Relaxed surfaces of Sr4IrO6 (R-3c)

Miller indices refer to the conventional cell with roughly a = 9.7 Å, c = 11.9 Å. A slab's termination, or an adsorbate's site, needn't be the most stable one. Unless it was free, the lattice is the bulk crystal's, which may come from another functional.

A (11-20) slab with NH3 added as an adsorbate (3 H, 4 Ir, 1 N, 24 O and 16 Sr atoms, net moment 4 μB), relaxed in r2SCAN with the first 15 atoms held:
48
Lattice="6.8541 0 0 -0.0505 9.7024 0 0 0 23.8981" pbc="T T F"
O 0.379 6.008 6.644
O 2.83 8.718 6.644
Sr 0.903 0.748 6.717
Sr 2.357 4.275 6.717
Sr 5.032 7.362 7.079
O 2.906 1.875 7.318
O 0.354 3.148 7.318
O 5.485 0.074 7.606
O 4.629 4.949 7.606
Sr 5.057 2.511 8.041
Ir 3.435 0.087 8.227
Ir 6.679 4.937 8.227
Sr 1.605 7.363 8.229
O 1.471 0.018 8.943
O 1.788 5.006 8.942
O 6.312 6.657 9.26
O 3.749 8.072 9.265
Sr 1.637 2.51 9.676
O 3.96 1.187 9.872
O 6.157 3.834 9.872
Sr 4.101 5.549 10.053
Sr 5.958 9.183 10.058
Sr 0.666 5.55 11.335
Sr 2.525 9.173 11.349
O 0.537 1.176 11.529
O 2.76 3.825 11.514
Sr 5.065 2.527 11.723
O 2.87 6.646 12.117
O 0.306 8.073 12.156
O 4.886 0.04 12.456
O 5.23 5.033 12.459
Ir 6.851 0.094 13.179
Ir 3.254 4.937 13.159
Sr 4.997 7.379 13.154
Sr 1.642 2.505 13.345
O 1.215 4.924 13.745
O 2.04 0.056 13.811
O 6.34 1.875 14.076
O 3.789 3.175 14.083
Sr 1.558 7.319 14.352
Sr 4.313 0.774 14.677
Sr 5.837 4.309 14.697
O 3.749 6.047 14.752
O 6.213 8.742 14.781
H 6.15 7.443 16.111
H 4.983 6.357 16.298
N 5.983 6.495 16.489
H 6.12 6.526 17.493

A (11-20) slab with NH3 added as an adsorbate (3 H, 4 Ir, 1 N, 24 O and 16 Sr atoms, net moment 4 μB), relaxed in r2SCAN with the first 15 atoms held:
48
Lattice="6.8541 0 0 -0.0505 9.7024 0 0 0 23.8981" pbc="T T F"
O 0.379 6.008 6.644
O 2.83 8.718 6.644
Sr 0.903 0.748 6.717
Sr 2.357 4.275 6.717
Sr 5.032 7.362 7.079
O 2.906 1.875 7.318
O 0.354 3.148 7.318
O 5.485 0.074 7.606
O 4.629 4.949 7.606
Sr 5.057 2.511 8.041
Ir 3.435 0.087 8.227
Ir 6.679 4.937 8.227
Sr 1.605 7.363 8.229
O 1.471 0.018 8.943
O 1.788 5.006 8.942
O 6.317 6.668 9.262
O 3.746 8.072 9.257
Sr 1.639 2.499 9.669
O 3.969 1.169 9.883
O 6.165 3.837 9.881
Sr 4.1 5.572 10.057
Sr 5.953 9.169 10.078
Sr 0.678 5.582 11.308
Sr 2.519 9.137 11.366
O 0.536 1.111 11.543
O 2.781 3.811 11.459
Sr 5.056 2.526 11.733
O 2.918 6.718 12.1
O 0.268 8.064 12.239
O 4.881 0.038 12.536
O 5.21 5.022 12.468
Ir 3.278 4.916 13.12
Ir 6.819 0.114 13.245
Sr 1.63 2.512 13.272
Sr 5.016 7.364 13.274
O 1.287 4.883 13.626
O 1.929 0.07 13.867
O 6.341 1.864 14.103
O 3.792 3.125 14.062
Sr 1.657 7.193 14.369
Sr 4.187 0.884 14.742
O 3.776 5.935 14.749
Sr 5.842 4.332 14.77
O 5.926 8.952 14.996
H 6.373 8.249 15.529
N 6.681 6.497 16.065
H 5.79 6.665 16.532
H 0.468 6.31 16.839

A (11-20) slab with N added as an adsorbate (4 Ir, 1 N, 24 O and 16 Sr atoms, net moment 3 μB), relaxed in RPBE with the first 26 atoms held:
45
Lattice="7.0141 0 0 -0.1267 9.8737 0 0 0 24.0374" pbc="T T F"
O 0.408 6.019 6.649
O 2.909 8.792 6.649
Sr 1.027 0.694 6.721
Sr 2.417 4.243 6.721
Sr 5.166 7.405 7.12
O 3.04 1.832 7.31
O 0.404 3.104 7.311
O 4.79 4.95 7.645
O 5.542 9.86 7.645
Sr 5.229 2.468 8.033
Sr 1.659 7.405 8.236
Ir 3.594 0.001 8.254
Ir 6.864 4.936 8.254
O 1.84 5.003 8.958
O 1.478 9.807 8.958
O 6.49 6.697 9.305
O 3.841 8.114 9.305
Sr 1.722 2.468 9.737
O 4.116 1.12 9.928
O 6.342 3.817 9.928
Sr 4.239 5.564 10.127
Sr 6.092 9.246 10.127
Sr 0.732 5.564 11.411
Sr 2.585 9.246 11.411
O 0.609 1.12 11.609
O 2.834 3.817 11.609
Sr 5.225 2.489 11.837
O 0.346 8.115 12.236
O 2.985 6.728 12.257
O 5.432 4.991 12.629
O 4.972 9.787 12.565
Ir 3.312 4.92 13.338
Sr 5.179 7.374 13.292
Ir -0.07 9.869 13.269
Sr 1.686 2.385 13.521
O 2.163 0.011 13.904
N 1.546 5.058 13.978
O 6.494 1.816 14.192
O 3.849 3.048 14.231
Sr 1.661 7.583 14.494
Sr 4.535 0.655 14.821
O 3.984 6.035 14.923
O 6.407 8.791 14.894
Sr 5.704 4.242 15.014
O 1.235 4.634 15.202

A (11-20) slab with N added as an adsorbate (4 Ir, 1 N, 24 O and 16 Sr atoms, net moment 3 μB), relaxed in RPBE with the first 26 atoms held:
45
Lattice="7.0141 0 0 -0.1267 9.8737 0 0 0 24.0374" pbc="T T F"
O 0.408 6.019 6.649
O 2.909 8.792 6.649
Sr 1.027 0.694 6.721
Sr 2.417 4.243 6.721
Sr 5.166 7.405 7.12
O 3.04 1.832 7.31
O 0.404 3.104 7.311
O 4.79 4.95 7.645
O 5.542 9.86 7.645
Sr 5.229 2.468 8.033
Sr 1.659 7.405 8.236
Ir 3.594 0.001 8.254
Ir 6.864 4.936 8.254
O 1.84 5.003 8.958
O 1.478 9.807 8.958
O 6.49 6.697 9.305
O 3.841 8.114 9.305
Sr 1.722 2.468 9.737
O 4.116 1.12 9.928
O 6.342 3.817 9.928
Sr 4.239 5.564 10.127
Sr 6.092 9.246 10.127
Sr 0.732 5.564 11.411
Sr 2.585 9.246 11.411
O 0.609 1.12 11.609
O 2.834 3.817 11.609
Sr 5.184 2.481 11.802
O 0.271 8.103 12.181
O 2.983 6.723 12.339
O 5.37 5 12.621
O 4.962 9.812 12.564
Ir 0.067 0.006 13.256
Sr 5.138 7.424 13.285
Ir 3.399 4.944 13.421
Sr 1.787 2.435 13.462
O 1.327 4.911 13.93
O 2.009 9.856 13.858
O 6.604 1.785 14.242
O 3.98 3.013 14.24
Sr 1.484 7.491 14.389
Sr 4.533 0.645 14.841
Sr 6.083 4.071 14.812
O 6.36 8.793 14.865
N 3.965 5.644 15.087
O 3.606 6.813 15.562

A (11-20) slab (4 Ir, 24 O and 16 Sr atoms, net moment 4 μB), relaxed in RPBE with the first 26 atoms held:
44
Lattice="7.0141 0 0 -0.1267 9.8737 0 0 0 24.0374" pbc="T T F"
O 0.408 6.019 6.649
O 2.909 8.792 6.649
Sr 1.027 0.694 6.721
Sr 2.417 4.243 6.721
Sr 5.166 7.405 7.12
O 3.04 1.832 7.31
O 0.404 3.104 7.311
O 4.79 4.95 7.645
O 5.542 9.86 7.645
Sr 5.229 2.468 8.033
Sr 1.659 7.405 8.236
Ir 3.594 0.001 8.254
Ir 6.864 4.936 8.254
O 1.84 5.003 8.958
O 1.478 9.807 8.958
O 6.49 6.697 9.305
O 3.841 8.114 9.305
Sr 1.722 2.468 9.737
O 4.116 1.12 9.928
O 6.342 3.817 9.928
Sr 4.239 5.564 10.127
Sr 6.092 9.246 10.127
Sr 0.732 5.564 11.411
Sr 2.585 9.246 11.411
O 0.609 1.12 11.609
O 2.834 3.817 11.609
Sr 5.228 2.469 11.8
O 2.985 6.697 12.234
O 0.336 8.114 12.233
O 5.347 5.003 12.579
O 4.985 9.807 12.58
Ir 0.088 0.001 13.283
Ir 3.358 4.937 13.283
Sr 5.168 7.406 13.301
Sr 1.72 2.471 13.503
O 1.284 4.952 13.893
O 2.034 9.862 13.893
O 6.546 1.833 14.226
O 3.909 3.106 14.228
Sr 1.666 7.403 14.418
Sr 4.531 0.697 14.815
Sr 5.921 4.245 14.817
O 3.92 6.021 14.89
O 6.418 8.795 14.888

A (11-20) slab with H added as an adsorbate (1 H, 4 Ir, 24 O and 16 Sr atoms, net moment 3 μB), relaxed in r2SCAN with the first 15 atoms held:
45
Lattice="6.8541 0 0 -0.0505 9.7024 0 0 0 23.8981" pbc="T T F"
O 0.379 6.008 6.644
O 2.83 8.718 6.644
Sr 0.903 0.748 6.717
Sr 2.357 4.275 6.717
Sr 5.032 7.362 7.079
O 2.906 1.875 7.318
O 0.354 3.148 7.318
O 5.485 0.074 7.606
O 4.629 4.949 7.606
Sr 5.057 2.511 8.041
Ir 3.435 0.087 8.227
Ir 6.679 4.937 8.227
Sr 1.605 7.363 8.229
O 1.471 0.018 8.943
O 1.788 5.006 8.942
O 6.31 6.66 9.252
O 3.737 8.076 9.281
Sr 1.626 2.519 9.674
O 3.956 1.178 9.885
O 6.147 3.847 9.875
Sr 4.104 5.559 10.064
Sr 5.97 9.186 10.093
Sr 0.661 5.563 11.326
Sr 2.508 9.157 11.281
O 0.541 1.22 11.488
O 2.749 3.855 11.507
Sr 5.072 2.517 11.737
O 2.896 6.685 12.155
O 0.313 8.024 12.152
O 4.841 0.038 12.509
O 5.216 5.027 12.47
Ir 6.802 0.106 13.185
Ir 3.259 4.937 13.167
Sr 5.048 7.386 13.237
Sr 1.615 2.541 13.303
O 1.193 4.916 13.77
O 3.773 3.13 14.069
O 1.942 0.13 14.2
O 6.364 1.946 14.161
Sr 1.556 7.248 14.282
Sr 5.772 4.273 14.696
Sr 4.483 0.791 14.828
O 3.783 5.99 14.767
O 6.258 8.723 14.88
H 1.382 0.153 14.999

A (11-20) slab with H added as an adsorbate (1 H, 4 Ir, 24 O and 16 Sr atoms, net moment 3 μB), relaxed in r2SCAN with the first 15 atoms held:
45
Lattice="6.8541 0 0 -0.0505 9.7024 0 0 0 23.8981" pbc="T T F"
O 0.379 6.008 6.644
O 2.83 8.718 6.644
Sr 0.903 0.748 6.717
Sr 2.357 4.275 6.717
Sr 5.032 7.362 7.079
O 2.906 1.875 7.318
O 0.354 3.148 7.318
O 5.485 0.074 7.606
O 4.629 4.949 7.606
Sr 5.057 2.511 8.041
Ir 3.435 0.087 8.227
Ir 6.679 4.937 8.227
Sr 1.605 7.363 8.229
O 1.471 0.018 8.943
O 1.788 5.006 8.942
O 6.312 6.653 9.258
O 3.746 8.072 9.265
Sr 1.621 2.508 9.674
O 3.953 1.191 9.877
O 6.151 3.839 9.875
Sr 4.105 5.558 10.051
Sr 5.964 9.17 10.09
Sr 0.675 5.561 11.324
Sr 2.513 9.186 11.339
O 0.495 1.194 11.509
O 2.731 3.852 11.525
Sr 5.058 2.502 11.707
O 2.945 6.678 12.133
O 0.331 8.005 12.144
O 4.845 0.013 12.487
O 5.218 5.006 12.462
Ir 6.847 0.103 13.181
Ir 3.264 4.936 13.164
Sr 5.074 7.376 13.187
Sr 1.573 2.522 13.33
O 1.205 4.948 13.778
O 2.009 0.101 13.857
O 3.743 3.144 14.077
O 6.328 1.887 14.204
Sr 1.68 7.319 14.217
Sr 4.23 0.838 14.64
Sr 5.779 4.25 14.686
O 3.842 6.016 14.749
O 6.272 8.72 14.963
H 6.72 9.265 15.619

A (11-20) slab with H added as an adsorbate (1 H, 4 Ir, 24 O and 16 Sr atoms, net moment 3 μB), relaxed in r2SCAN with the first 15 atoms held:
45
Lattice="6.8541 0 0 -0.0505 9.7024 0 0 0 23.8981" pbc="T T F"
O 0.379 6.008 6.644
O 2.83 8.718 6.644
Sr 0.903 0.748 6.717
Sr 2.357 4.275 6.717
Sr 5.032 7.362 7.079
O 2.906 1.875 7.318
O 0.354 3.148 7.318
O 5.485 0.074 7.606
O 4.629 4.949 7.606
Sr 5.057 2.511 8.041
Ir 3.435 0.087 8.227
Ir 6.679 4.937 8.227
Sr 1.605 7.363 8.229
O 1.471 0.018 8.943
O 1.788 5.006 8.942
O 6.312 6.65 9.261
O 3.747 8.074 9.274
Sr 1.626 2.508 9.678
O 3.96 1.186 9.875
O 6.147 3.838 9.867
Sr 4.105 5.561 10.049
Sr 5.981 9.19 10.091
Sr 0.68 5.54 11.338
Sr 2.524 9.183 11.349
O 0.553 1.257 11.548
O 2.757 3.818 11.51
Sr 5.053 2.496 11.651
O 0.315 8.058 12.09
O 2.888 6.615 12.162
O 4.909 0.024 12.486
O 5.249 4.996 12.462
Ir 0.046 0.035 13.222
Ir 3.295 4.892 13.157
Sr 5.048 7.369 13.174
Sr 1.679 2.48 13.346
O 1.228 4.876 13.789
O 2.077 0.03 13.865
O 3.925 3.034 13.993
Sr 1.591 7.318 14.317
Sr 4.309 0.641 14.688
O 6.589 1.706 14.695
Sr 5.781 4.346 14.728
O 3.841 5.935 14.762
O 6.271 8.598 14.845
H 0.139 1.144 15.374

A (11-20) slab with H added as an adsorbate (1 H, 4 Ir, 24 O and 16 Sr atoms, net moment 3 μB), relaxed in r2SCAN with the first 15 atoms held:
45
Lattice="6.8541 0 0 -0.0505 9.7024 0 0 0 23.8981" pbc="T T F"
O 0.379 6.008 6.644
O 2.83 8.718 6.644
Sr 0.903 0.748 6.717
Sr 2.357 4.275 6.717
Sr 5.032 7.362 7.079
O 2.906 1.875 7.318
O 0.354 3.148 7.318
O 5.485 0.074 7.606
O 4.629 4.949 7.606
Sr 5.057 2.511 8.041
Ir 3.435 0.087 8.227
Ir 6.679 4.937 8.227
Sr 1.605 7.363 8.229
O 1.471 0.018 8.943
O 1.788 5.006 8.942
O 6.317 6.653 9.265
O 3.752 8.073 9.258
Sr 1.639 2.516 9.675
O 3.963 1.185 9.876
O 6.161 3.832 9.877
Sr 5.959 9.168 10.049
Sr 4.098 5.556 10.091
Sr 0.695 5.541 11.339
Sr 2.533 9.167 11.323
O 0.53 1.173 11.526
O 2.763 3.83 11.513
Sr 5.057 2.522 11.708
O 2.878 6.722 12.143
O 0.264 8.049 12.13
O 4.899 0.019 12.461
O 5.265 5.012 12.486
Ir 6.851 0.088 13.163
Ir 3.266 4.923 13.183
Sr 4.99 7.352 13.185
Sr 1.687 2.504 13.332
O 2.054 0.077 13.777
O 1.248 4.926 13.856
O 6.373 1.88 14.079
O 3.789 3.135 14.201
Sr 1.529 7.41 14.216
Sr 5.884 4.187 14.639
Sr 4.338 0.774 14.687
O 6.223 8.711 14.749
O 3.795 6.016 14.964
H 3.335 5.472 15.612
